Relaxed crystal structures

Pd4GeP (Pnma), relaxed in r2SCAN:
{"group": "Pnma", "cell": {"a": 6.538, "b": 3.415, "c": 15.757}, "sites": [["Pd", "4c", 0.0201, 0.25, 0.2134], ["Pd", "4c", 0.0407, 0.25, 0.9323], ["Pd", "4c", 0.1079, 0.25, 0.4419], ["Pd", "4c", 0.1519, 0.25, 0.6564], ["Ge", "4c", 0.2814, 0.25, 0.8099], ["P", "4c", 0.2399, 0.25, 0.0588]]}

Pd3SnGe2 (Pnma), relaxed in r2SCAN:
{"group": "Pnma", "cell": {"a": 17.932, "b": 3.639, "c": 6.345}, "sites": [["Pd", "4c", 0.0015, 0.25, 0.1925], ["Pd", "4c", 0.3452, 0.25, 0.1871], ["Pd", "4c", 0.6583, 0.25, 0.1927], ["Ge", "4c", 0.0581, 0.25, 0.5808], ["Ge", "4c", 0.3999, 0.25, 0.579], ["Sn", "4c", 0.7309, 0.25, 0.5825]]}

Pd3PbSnGe (Pnma), relaxed in r2SCAN:
{"group": "Pnma", "cell": {"a": 6.016, "b": 3.845, "c": 19.946}, "sites": [["Pd", "4c", -0.0009, 0.25, 0.0766], ["Pd", "4c", -0.0144, 0.25, 0.3856], ["Pd", "4c", 0.0251, 0.25, 0.7341], ["Ge", "4c", 0.1806, 0.25, 0.1995], ["Pb", "4c", 0.2025, 0.25, 0.5285], ["Sn", "4c", 0.208, 0.25, 0.8575]]}

Pd3Sn2Ge (Pnma), relaxed in r2SCAN:
{"group": "Pnma", "cell": {"a": 6.032, "b": 3.782, "c": 19.41}, "sites": [["Pd", "4c", 0.0095, 0.25, 0.0662], ["Pd", "4c", -0.0068, 0.25, 0.3914], ["Pd", "4c", 0.0125, 0.25, 0.7321], ["Ge", "4c", 0.1903, 0.25, 0.1978], ["Sn", "4c", 0.1909, 0.25, 0.5277], ["Sn", "4c", 0.1904, 0.25, 0.8599]]}

Pd3SnGeSb (Pnma), relaxed in r2SCAN:
{"group": "Pnma", "cell": {"a": 5.811, "b": 3.924, "c": 19.858}, "sites": [["Pd", "4c", 0.0068, 0.25, 0.0733], ["Pd", "4c", -0.0061, 0.25, 0.3946], ["Pd", "4c", 0.0199, 0.25, 0.7335], ["Ge", "4c", 0.1961, 0.25, 0.1997], ["Sb", "4c", 0.2074, 0.25, 0.5293], ["Sn", "4c", 0.1963, 0.25, 0.8587]]}

Pd3SnGeSb (Pnma), relaxed in r2SCAN:
{"group": "Pnma", "cell": {"a": 5.91, "b": 3.892, "c": 19.668}, "sites": [["Pd", "4c", -0.0013, 0.25, 0.0743], ["Pd", "4c", 0.0219, 0.25, 0.398], ["Pd", "4c", -0.0074, 0.25, 0.7279], ["Sn", "4c", 0.1981, 0.25, 0.198], ["Sb", "4c", 0.2051, 0.25, 0.5306], ["Ge", "4c", 0.1928, 0.25, 0.8598]]}

Pd3GeSb2 (Pnma), relaxed in r2SCAN:
{"group": "Pnma", "cell": {"a": 5.682, "b": 3.991, "c": 20.507}, "sites": [["Pd", "4c", -0.0024, 0.25, 0.0826], ["Pd", "4c", 0.0112, 0.25, 0.4066], ["Pd", "4c", -0.0111, 0.25, 0.732], ["Sb", "4c", 0.2149, 0.25, 0.1977], ["Sb", "4c", 0.2348, 0.25, 0.5281], ["Ge", "4c", 0.2219, 0.25, 0.8644]]}

Ni3Ge2Sb (Cmcm), relaxed in r2SCAN:
{"group": "Cmcm", "cell": {"a": 3.752, "b": 19.177, "c": 4.958}, "sites": [["Ni", "4a", 0, 0, 0], ["Ni", "8f", 0, 0.3417, 0.0044], ["Ge", "4c", 0, 0.5504, 0.25], ["Ge", "4c", 0, 0.8923, 0.25], ["Sb", "4c", 0, 0.2204, 0.25]]}
